Relaxed structures: I4/mcm V5Si3(101) on I4/mcm Mo5Si3(101)

1 cell of V5Si3(101) on 1 of Mo5Si3(101), with [11-1] along [1-1-1]; the film is strained by +3.4% and +3.1% in the plane and −2.1% along its normal. The learned potential PET-MAD placed the film on the substrate, for up to three pairs of terminations. DFT then relaxed up to 6 Å on each side of the interface, with the rest of the substrate held and the rest of the film rigid, and the same atoms of each slab alone.

The interface (30 Mo, 36 Si and 30 V atoms), relaxed in r2SCAN+rVV10:
96
Lattice="7.2378 0 0 0.8266 7.1904 0 0 0 38.4" pbc="T T F"
Si 0.787 2.928 7.013
Si 4.502 4.052 7.144
Mo 0.52 0.455 7.248
Mo 6.793 5.144 7.314
Si 5.087 0.335 7.536
Mo 3.052 1.905 7.542
Mo 2.185 4.788 8.058
Mo 6.024 2.475 8.586
Si 3.071 6.999 8.991
Mo 5.095 5.503 9.289
Si 3.754 3.337 9.411
Mo 7.739 6.963 9.371
Mo 1.381 2.209 9.557
Si 7.333 4.35 9.74
Mo 4.235 0.894 10.131
Mo 2.342 4.992 10.793
Si 6.492 1.523 11.22
Mo 5.24 3.68 11.449
Si 2.902 2.582 11.578
Mo 6.922 6.175 11.569
Mo 1.53 0.371 11.661
Si 4.367 6.053 11.92
Mo 0.552 3.382 12.314
Mo 4.408 1.04 12.984
Si 1.419 5.56 13.379
Mo 3.423 4.043 13.626
Si 2.067 1.843 13.74
Mo 6.099 5.438 13.74
Mo 6.955 0.765 13.845
Si 5.687 2.919 14.091
Mo 3.428 6.616 14.447
Mo 0.711 3.533 15.192
Si 4.854 0.031 15.556
Mo 3.594 2.195 15.805
Si 1.25 1.103 15.906
Mo 5.266 4.702 15.926
Mo 0.724 6.095 15.999
Si 2.72 4.582 16.284
Mo 6.14 1.92 16.611
Mo 3.592 6.772 17.353
Si 6.991 4.085 17.764
Mo 1.774 2.573 17.964
Si 0.415 0.388 18.064
Mo 4.439 3.967 18.118
Mo 6.124 6.477 18.172
Si 4.011 1.452 18.524
Mo 1.799 5.17 18.81
Mo 6.312 2.068 19.496
Si 4.018 5.77 19.947
V 1.912 0.781 20.095
V 3.611 3.249 20.235
Si 7.658 6.831 20.187
V 6.264 4.626 20.3
Si 1.091 3.122 20.588
V 4.495 0.47 20.945
V 1.9 5.278 21.569
Si 5.342 2.606 21.972
V 0.134 1.066 22.168
V 2.82 2.466 22.267
Si 6.82 6.091 22.252
V 4.509 4.96 22.373
Si 3.218 7.174 22.599
V 7.374 3.702 22.998
V 4.636 0.553 23.6
Si 2.373 4.265 23.987
V 1.082 6.473 24.213
V 1.953 1.778 24.325
Si 6.004 5.359 24.318
V 4.624 3.185 24.438
Si 6.68 1.649 24.633
V 3.677 6.168 25.036
V 7.485 3.804 25.66
Si 3.678 1.139 26.047
V 6.552 6.803 26.271
V 1.159 1.01 26.374
V 2.851 3.504 26.446
Si 5.172 4.629 26.375
Si 1.583 5.717 26.714
V 5.721 2.239 27.04
V 3.832 6.274 27.779
Si 0.733 2.821 28.032
V 6.65 5.013 28.277
Si 4.325 3.844 28.436
V 0.28 0.335 28.464
Si 5.075 0.204 28.601
V 2.99 1.729 28.591
V 2.038 4.688 29.205
V 5.873 2.315 29.671
V 4.898 5.44 30.158
Si 2.747 6.921 30.202
V 1.311 2.181 30.404
V 7.411 6.68 30.449
V 4.084 0.726 30.738
Si 3.646 3.164 30.716
Si 7.118 4.243 30.768
V 2.126 4.886 31.452

The strained slab of I4/mcm V5Si3(101) alone (18 Si and 30 V atoms), relaxed in r2SCAN+rVV10:
48
Lattice="7.2378 0 0 0.8266 7.1904 0 0 0 25.6" pbc="T T F"
Si 3.898 5.859 7.141
Si 7.569 6.833 7.143
V 3.575 3.478 7.349
V 1.731 0.786 7.37
V 6.104 4.722 7.527
Si 0.947 3.114 7.629
V 4.471 0.426 8.136
V 1.844 5.267 8.531
Si 5.328 2.6 8.992
V 0.15 1.07 9.159
V 2.813 2.469 9.194
Si 6.864 6.134 9.303
V 4.557 4.954 9.422
Si 3.194 7.128 9.681
V 7.347 3.733 10.008
V 4.635 0.551 10.64
Si 2.377 4.253 10.994
V 1.097 6.467 11.267
V 1.962 1.789 11.367
Si 6.016 5.36 11.367
V 4.636 3.179 11.487
Si 6.693 1.65 11.665
V 3.674 6.162 12.078
V 7.483 3.798 12.702
Si 3.676 1.133 13.089
V 6.55 6.798 13.313
V 1.157 1.004 13.416
Si 5.169 4.623 13.417
V 2.849 3.498 13.489
Si 1.58 5.711 13.756
V 5.719 2.234 14.082
V 3.83 6.269 14.821
Si 0.731 2.816 15.074
V 6.648 5.007 15.319
V 0.278 0.329 15.506
Si 4.323 3.838 15.478
Si 5.073 0.199 15.643
V 2.987 1.723 15.634
V 2.035 4.682 16.247
V 5.871 2.309 16.713
V 4.896 5.434 17.2
Si 2.745 6.915 17.244
V 1.309 2.175 17.446
V 7.409 6.674 17.491
V 4.082 0.72 17.78
Si 3.644 3.159 17.758
Si 7.116 4.237 17.81
V 2.124 4.881 18.494

The interface (30 Mo, 36 Si and 30 V atoms), relaxed in r2SCAN+rVV10:
96
Lattice="7.2378 0 0 0.8266 7.1904 0 0 0 38.4" pbc="T T F"
Mo 3.924 6.407 7.291
Si 0.824 2.881 7.497
Si 4.524 3.94 7.521
Mo 0.645 0.376 7.653
Mo 6.766 5.128 7.745
Si 5.258 0.384 7.881
Mo 3.126 1.823 8.033
Mo 2.204 4.797 8.457
Mo 6.033 2.496 9.058
Si 3.06 7.007 9.612
Mo 5.086 5.521 9.734
Mo 7.744 6.927 9.816
Si 3.746 3.345 9.889
Mo 1.382 2.195 10.04
Si 7.331 4.357 10.225
Mo 4.254 0.913 10.645
Mo 2.345 4.998 11.275
Si 6.513 1.524 11.677
Mo 5.246 3.683 11.926
Mo 6.924 6.182 12.042
Si 2.905 2.59 12.062
Mo 1.537 0.379 12.153
Si 4.367 6.053 12.4
Mo 0.552 3.382 12.795
Mo 4.408 1.04 13.465
Si 1.419 5.56 13.859
Mo 3.417 4.054 14.121
Si 2.071 1.853 14.226
Mo 6.106 5.44 14.219
Mo 6.959 0.767 14.313
Si 5.689 2.92 14.57
Mo 3.432 6.62 14.927
Mo 0.72 3.536 15.672
Si 4.855 0.034 16.04
Mo 3.6 2.199 16.281
Si 1.249 1.104 16.384
Mo 5.275 4.701 16.403
Mo 0.724 6.099 16.483
Si 2.725 4.584 16.771
Mo 6.144 1.923 17.101
Mo 3.59 6.774 17.832
Si 6.992 4.08 18.254
Mo 1.779 2.567 18.449
Si 0.408 0.401 18.544
Mo 4.455 3.96 18.594
Mo 6.128 6.494 18.642
Si 4.029 1.454 18.995
Mo 1.794 5.171 19.29
V 6.291 2.062 19.953
Si 4.022 5.775 20.409
V 1.894 0.781 20.557
Si 7.646 6.852 20.649
V 3.614 3.25 20.702
V 6.264 4.621 20.77
Si 1.068 3.113 21.041
V 4.505 0.479 21.41
V 1.896 5.282 22.017
Si 5.346 2.61 22.415
V 0.131 1.072 22.615
V 2.818 2.467 22.727
Si 6.822 6.092 22.712
V 4.506 4.962 22.83
Si 3.218 7.177 23.056
V 7.37 3.704 23.457
V 4.636 0.554 24.057
Si 2.371 4.268 24.448
V 1.085 6.473 24.676
V 1.959 1.782 24.789
Si 5.997 5.352 24.77
V 4.622 3.181 24.893
Si 6.683 1.655 25.086
V 3.674 6.174 25.504
V 7.483 3.81 26.127
Si 3.676 1.145 26.514
V 6.563 6.812 26.678
V 1.155 1 26.826
Si 5.129 4.637 26.828
V 2.836 3.512 26.921
Si 1.579 5.714 27.194
V 5.729 2.254 27.493
V 3.827 6.257 28.259
Si 0.741 2.834 28.511
V 6.666 5.032 28.691
Si 4.33 3.843 28.895
Si 5.083 0.226 29.016
V 0.307 0.323 28.972
V 2.989 1.724 29.047
V 2.076 4.676 29.679
V 5.855 2.327 30.146
V 5.029 5.443 30.587
Si 2.811 6.843 30.692
V 1.339 2.067 30.834
V 7.373 6.726 30.886
Si 3.584 3.192 31.119
Si 7.218 4.231 31.058
V 4.095 0.765 31.178

The strained slab of I4/mcm V5Si3(101) alone (18 Si and 30 V atoms), relaxed in r2SCAN+rVV10:
48
Lattice="7.2378 0 0 0.8266 7.1904 0 0 0 24" pbc="T T F"
V 6.27 2.038 6.635
Si 7.577 6.819 6.639
Si 3.921 5.789 6.728
V 3.836 3.295 6.87
V 1.739 0.779 6.955
Si 1.11 3.205 7.099
V 6.109 4.611 7.165
V 4.489 0.48 7.647
V 1.846 5.347 8.102
V 0.134 1.076 8.746
V 2.784 2.468 8.794
Si 5.258 2.563 8.778
Si 6.837 6.156 8.889
V 4.536 4.949 9.06
Si 3.2 7.152 9.288
V 7.346 3.736 9.536
V 4.614 0.529 10.3
Si 2.36 4.266 10.58
V 1.079 6.469 10.884
V 1.973 1.802 10.979
Si 6.024 5.339 10.958
V 4.613 3.176 11.114
Si 6.707 1.668 11.247
V 3.672 6.176 11.693
V 7.48 3.813 12.316
Si 3.673 1.148 12.704
V 6.56 6.814 12.868
V 1.153 1.002 13.016
Si 5.127 4.64 13.018
V 2.834 3.514 13.11
Si 1.577 5.716 13.384
V 5.727 2.257 13.683
V 3.825 6.26 14.448
Si 0.738 2.837 14.7
V 6.663 5.035 14.881
Si 4.327 3.846 15.085
Si 5.08 0.228 15.205
V 0.304 0.326 15.161
V 2.987 1.727 15.236
V 2.073 4.678 15.869
V 5.852 2.329 16.336
V 5.027 5.446 16.777
Si 2.809 6.845 16.882
V 1.337 2.069 17.024
V 7.371 6.729 17.075
Si 7.216 4.233 17.248
Si 3.582 3.195 17.308
V 4.092 0.768 17.368

The interface (30 Mo, 36 Si and 30 V atoms), relaxed in r2SCAN+rVV10:
96
Lattice="7.2378 0 0 0.8266 7.1904 0 0 0 38.4" pbc="T T F"
Mo 5.937 2.335 7.047
Mo 3.893 6.493 7.573
Si 1.044 2.914 7.667
Si 4.407 4.053 7.874
Mo 0.631 0.463 7.991
Mo 6.782 4.979 8.069
Si 5.298 0.2 8.219
Mo 3.266 1.764 8.318
Mo 2.178 4.838 8.847
Mo 6.07 2.445 9.484
Si 3.087 7.01 9.944
Mo 5.104 5.493 10.085
Si 3.736 3.326 10.227
Mo 7.76 6.93 10.178
Mo 1.385 2.185 10.363
Si 7.346 4.36 10.6
Mo 4.258 0.912 11.009
Mo 2.355 4.995 11.648
Si 6.511 1.505 12.066
Mo 5.234 3.676 12.284
Si 2.893 2.58 12.398
Mo 6.925 6.175 12.398
Mo 1.537 0.379 12.511
Si 4.367 6.053 12.758
Mo 0.552 3.382 13.153
Mo 4.408 1.04 13.823
Si 1.423 5.561 14.2
Mo 3.416 4.049 14.475
Si 2.073 1.848 14.578
Mo 6.112 5.438 14.579
Mo 6.965 0.759 14.672
Si 5.692 2.912 14.931
Mo 3.434 6.613 15.28
Mo 0.721 3.533 16.026
Si 4.854 0.028 16.404
Mo 3.603 2.189 16.628
Si 1.253 1.102 16.741
Mo 5.278 4.696 16.755
Mo 0.727 6.09 16.836
Si 2.723 4.571 17.144
Mo 6.152 1.92 17.468
Mo 3.576 6.758 18.183
Si 7.014 4.085 18.612
Mo 1.785 2.572 18.803
Si 0.414 0.377 18.893
Mo 4.453 3.951 18.942
Mo 6.135 6.47 19
Si 4.03 1.437 19.34
V 1.817 5.16 19.647
V 6.288 2.04 20.304
Si 4.001 5.761 20.743
V 1.886 0.752 20.901
V 3.6 3.244 21.041
Si 7.662 6.815 20.984
V 6.256 4.613 21.104
Si 1.07 3.108 21.364
V 4.511 0.455 21.75
V 1.896 5.265 22.34
Si 5.344 2.593 22.749
V 0.133 1.054 22.948
Si 6.828 6.074 23.05
V 2.813 2.447 23.063
V 4.513 4.947 23.173
Si 3.22 7.156 23.39
V 7.372 3.686 23.799
V 4.641 0.535 24.395
Si 2.38 4.256 24.775
V 1.086 6.462 25.007
V 1.951 1.759 25.127
Si 6.01 5.339 25.11
V 4.626 3.166 25.22
Si 6.672 1.634 25.445
V 3.692 6.158 25.832
V 7.5 3.795 26.456
Si 3.675 1.12 26.86
V 6.559 6.799 27.029
V 1.165 0.986 27.166
Si 5.161 4.607 27.154
V 2.846 3.492 27.252
Si 1.581 5.691 27.509
V 5.738 2.226 27.857
V 3.853 6.248 28.511
Si 0.76 2.844 28.835
V 6.638 5.033 29.077
Si 4.326 3.83 29.21
V 0.305 0.3 29.271
V 2.96 1.716 29.356
Si 5.04 0.22 29.5
V 2.102 4.719 30.012
V 5.945 2.384 30.433
V 5.063 5.314 30.939
Si 2.97 6.912 30.875
V 7.652 6.652 31.135
V 1.318 2.085 31.166
Si 3.627 3.176 31.379
Si 7.264 4.236 31.422

The strained slab of I4/mcm V5Si3(101) alone (18 Si and 30 V atoms), relaxed in r2SCAN+rVV10:
48
Lattice="7.2378 0 0 0.8266 7.1904 0 0 0 25.6" pbc="T T F"
V 1.833 5.133 7.088
V 6.269 2.072 7.828
Si 4.057 5.776 7.815
Si 7.529 6.84 7.802
V 3.754 3.319 8.105
V 1.788 0.652 8.156
Si 1.171 3.122 8.314
V 6.246 4.617 8.351
V 4.496 0.48 8.878
V 1.891 5.326 9.369
V 0.126 1.039 9.955
Si 5.266 2.573 9.968
V 2.806 2.45 10.061
Si 6.846 6.133 10.109
V 4.53 4.951 10.261
Si 3.221 7.165 10.519
V 7.347 3.699 10.762
V 4.634 0.517 11.512
Si 2.364 4.249 11.822
V 1.08 6.464 12.114
V 1.948 1.785 12.209
Si 6.027 5.321 12.173
V 4.621 3.16 12.319
Si 6.671 1.633 12.512
V 3.691 6.158 12.899
V 7.499 3.794 13.523
Si 3.674 1.12 13.927
V 6.557 6.798 14.096
V 1.164 0.985 14.233
Si 5.159 4.606 14.221
V 2.845 3.492 14.319
Si 1.58 5.691 14.576
V 5.736 2.225 14.924
V 3.851 6.247 15.578
Si 0.759 2.844 15.902
V 6.637 5.033 16.145
V 0.303 0.299 16.338
Si 4.325 3.829 16.277
V 2.958 1.715 16.423
Si 5.039 0.22 16.567
V 2.101 4.718 17.079
V 5.943 2.384 17.5
Si 2.969 6.912 17.942
V 5.061 5.314 18.006
V 1.317 2.084 18.233
V 7.651 6.651 18.202
Si 3.626 3.176 18.446
Si 7.262 4.236 18.489
